Relaxed structures: F-43m BN(110) on Cmcm Ca3VN3(100)

6 cells of BN(110) on 1 of Ca3VN3(100), with [1-10] along [001]; the film is strained by −1.2% and −4.8% in the plane and +1.2% along its normal. The learned potential PET-MAD placed the film on the substrate, for up to three pairs of terminations. DFT then relaxed up to 6 Å on each side of the interface, with the rest of the substrate held and the rest of the film rigid, and the same atoms of each slab alone.

The strained slab of F-43m BN(110) alone (66 B and 66 N atoms), relaxed in r2SCAN+rVV10:
132
Lattice="5.0464 0 0 0 10.3174 0 0 0 26.88" pbc="T T F"
N 2.475 2.596 6.948
N 4.998 2.596 6.948
N 2.475 6.036 6.948
N 4.998 6.036 6.948
N 2.475 9.475 6.948
N 4.998 9.475 6.948
B 1.214 1.942 7.175
B 3.737 1.941 7.175
B 1.213 5.381 7.176
B 3.736 5.381 7.175
B 1.213 8.82 7.176
B 3.736 8.82 7.176
B 2.474 0.051 8.23
B 4.998 0.051 8.23
B 2.475 3.489 8.23
B 4.997 3.489 8.229
B 2.474 6.928 8.23
B 4.998 6.928 8.23
N 1.213 0.9 8.26
N 3.736 0.9 8.26
N 1.213 4.338 8.259
N 3.736 4.339 8.259
N 1.213 7.778 8.259
N 3.736 7.777 8.26
B 1.213 1.766 9.58
B 3.736 1.767 9.58
N 2.474 2.628 9.566
N 4.998 2.628 9.566
B 1.213 5.205 9.58
B 3.736 5.205 9.58
N 2.474 6.066 9.566
N 4.998 6.067 9.566
B 1.213 8.644 9.58
B 3.736 8.645 9.58
N 2.474 9.507 9.566
N 4.998 9.506 9.566
B 2.475 0.041 10.857
B 4.998 0.041 10.857
N 1.213 0.904 10.857
N 3.736 0.904 10.857
B 2.475 3.48 10.857
B 4.998 3.48 10.857
N 1.213 4.343 10.857
N 3.736 4.343 10.857
B 2.475 6.919 10.857
B 4.998 6.919 10.857
N 1.213 7.783 10.857
N 3.736 7.783 10.857
B 1.213 1.76 12.148
B 3.736 1.76 12.148
N 2.474 2.624 12.149
N 4.998 2.624 12.149
B 1.213 5.199 12.148
B 3.736 5.199 12.148
N 2.474 6.063 12.149
N 4.998 6.063 12.149
B 1.213 8.638 12.148
B 3.736 8.638 12.148
N 2.474 9.502 12.149
N 4.998 9.502 12.149
B 2.475 0.041 13.44
B 4.998 0.041 13.44
N 1.213 0.904 13.44
N 3.736 0.904 13.44
B 2.475 3.48 13.44
B 4.998 3.48 13.44
N 1.213 4.343 13.44
N 3.736 4.343 13.44
B 2.475 6.919 13.44
B 4.998 6.919 13.44
N 1.213 7.783 13.44
N 3.736 7.783 13.44
B 1.213 1.76 14.732
B 3.736 1.76 14.732
N 2.474 2.624 14.732
N 4.998 2.624 14.732
B 1.213 5.199 14.732
B 3.736 5.199 14.732
N 2.474 6.063 14.732
N 4.998 6.063 14.732
B 1.213 8.638 14.732
B 3.736 8.638 14.732
N 2.474 9.502 14.732
N 4.998 9.502 14.732
B 2.475 0.041 16.024
B 4.998 0.041 16.024
N 1.213 0.904 16.024
N 3.736 0.904 16.024
B 2.475 3.48 16.024
B 4.998 3.48 16.024
N 1.213 4.343 16.024
N 3.736 4.343 16.024
B 2.475 6.919 16.024
B 4.998 6.919 16.024
N 1.213 7.783 16.024
N 3.736 7.783 16.024
B 1.214 1.763 17.293
B 3.737 1.763 17.293
N 2.474 2.625 17.313
N 4.997 2.625 17.313
B 1.214 5.202 17.293
B 3.737 5.202 17.293
N 2.474 6.065 17.313
N 4.997 6.065 17.313
B 1.214 8.641 17.293
B 3.737 8.641 17.293
N 2.474 9.504 17.313
N 4.997 9.504 17.313
B 2.475 0.043 18.639
B 4.998 0.043 18.639
N 1.213 0.894 18.617
N 3.736 0.894 18.617
B 2.475 3.482 18.639
B 4.998 3.482 18.639
N 1.213 4.333 18.617
N 3.736 4.333 18.617
B 2.475 6.921 18.639
B 4.998 6.921 18.639
N 1.213 7.772 18.617
N 3.736 7.772 18.617
B 1.214 1.948 19.694
B 3.737 1.948 19.694
B 1.214 5.387 19.694
B 3.737 5.387 19.694
B 1.214 8.826 19.694
B 3.737 8.826 19.694
N 2.475 2.593 19.928
N 4.998 2.593 19.928
N 2.475 6.032 19.928
N 4.998 6.032 19.928
N 2.475 9.471 19.928
N 4.998 9.471 19.928
